Relaxed structures: Bi8Te3

The amount of Sn in Bi8Te3 was varied, by putting it in place of one Bi atom (site 1 of 4) in cells of 33 and 11 atoms. In each cell the atoms and the lattice relaxed.

Bi8Te3 (R-3m), relaxed in r2SCAN+rVV10:
{"group": "R-3m", "cell": {"a": 4.481, "c": 66.529}, "sites": [["Bi", "6c", 0, 0, 0.0928], ["Bi", "6c", 0, 0, 0.1789], ["Bi", "6c", 0, 0, 0.3631], ["Bi", "6c", 0, 0, 0.4506], ["Te", "3a", 0, 0, 0], ["Te", "6c", 0, 0, 0.2784]]}

Sn substituting for Bi (site 1 of 4) in Bi8Te3 (R-3m), 4.17% Sn, relaxed in rVV10:
33
Lattice="0.0434 7.887 0.0375 6.852 -3.9059 0.0375 -2.4806 -1.4322 -22.1722" pbc="T T T"
Te 2.103 -1.408 -22.129
Te -0.168 2.525 -22.129
Te 4.415 2.549 -22.084
Bi 4.393 -2.698 -20.098
Bi 2.114 1.22 -20.098
Bi -0.14 5.154 -20.098
Te -0.222 -0.128 -18.395
Te 4.389 -0.056 -18.367
Te 2.146 3.829 -18.367
Bi 2.151 -1.376 -15.976
Bi -0.116 2.55 -15.976
Sn 4.454 2.571 -15.979
Bi 4.419 -2.726 -14.352
Bi -0.151 5.19 -14.352
Bi 2.186 1.262 -14.338
Bi 4.498 -0.057 -11.896
Bi -0.058 -0.033 -11.936
Bi 2.2 3.924 -11.896
Bi 2.178 -1.361 -10.224
Bi -0.09 2.567 -10.224
Bi 4.494 2.595 -10.228
Bi 4.542 -2.627 -7.785
Bi 2.282 1.318 -7.797
Bi -0.004 5.247 -7.785
Bi -0.036 -0.021 -6.14
Bi 4.538 -0.001 -6.097
Bi 2.268 3.93 -6.097
Te 2.294 -1.298 -3.705
Te 0.023 2.635 -3.705
Te 4.606 2.659 -3.671
Bi 4.56 -2.611 -1.969
Bi 2.286 1.32 -1.963
Bi 0.019 5.254 -1.969

Sn substituting for Bi (site 1 of 4) in Bi8Te3 (R-3m), 4.17% Sn, relaxed in r2SCAN+rVV10:
33
Lattice="0.0482 7.7201 0.0335 6.7099 -3.8183 0.0335 -2.4133 -1.3933 -22.005" pbc="T T T"
Te -2.408 -1.39 -21.983
Te 2.08 -1.366 -21.957
Te -0.143 2.484 -21.957
Bi 4.32 -2.625 -19.954
Bi 2.087 1.205 -19.952
Bi -0.114 5.054 -19.954
Te -0.198 -0.115 -18.275
Te 4.323 -0.033 -18.25
Te 2.133 3.76 -18.25
Bi 2.121 -1.335 -15.851
Bi -0.096 2.505 -15.851
Sn 4.38 2.529 -15.872
Bi 4.349 -2.665 -14.274
Bi 2.174 1.255 -14.259
Bi -0.133 5.098 -14.274
Bi -0.059 -0.034 -11.842
Bi 4.407 -0.049 -11.808
Bi 2.161 3.841 -11.808
Bi 2.141 -1.328 -10.17
Bi -0.08 2.518 -10.17
Bi 4.413 2.548 -10.176
Bi 4.446 -2.568 -7.723
Bi 2.234 1.29 -7.736
Bi -0.001 5.134 -7.723
Bi -0.032 -0.019 -6.109
Bi 4.448 0.004 -6.071
Bi 2.228 3.85 -6.071
Te 2.244 -1.27 -3.642
Te 0.022 2.578 -3.642
Te 4.514 2.606 -3.614
Bi 4.466 -2.552 -1.936
Bi 2.24 1.293 -1.93
Bi 0.023 5.144 -1.936

Sn substituting for Bi (site 1 of 4) in Bi8Te3 (R-3m), 12.5% Sn, relaxed in rVV10:
11
Lattice="-2.2689 3.9298 0 2.2689 3.9298 0.0003 2.2672 -1.3109 -22.3465" pbc="T T T"
Te -0.002 2.619 -22.32
Bi 2.267 1.309 -20.246
Te 2.267 3.929 -18.515
Sn -0.002 2.619 -16.105
Bi 2.267 1.309 -14.576
Bi 2.269 3.93 -12.083
Bi 0 2.62 -10.38
Bi 0 5.24 -7.909
Bi 2.269 3.93 -6.228
Te 0 2.62 -3.73
Bi 0 5.24 -1.985

Sn substituting for Bi (site 1 of 4) in Bi8Te3 (R-3m), 12.5% Sn, relaxed in r2SCAN+rVV10:
11
Lattice="-2.2223 3.8491 0 2.222 3.849 -0.0003 2.2236 -1.2823 -22.105" pbc="T T T"
Te 0.002 2.567 -22.053
Bi 2.224 1.284 -19.992
Te 2.224 3.85 -18.278
Sn 0.001 2.567 -15.922
Bi 2.223 1.284 -14.477
Bi 2.222 3.849 -11.972
Bi 0 2.566 -10.312
Bi -0.001 5.132 -7.846
Bi 2.222 3.849 -6.196
Te 0 2.566 -3.654
Bi 0 5.132 -1.93
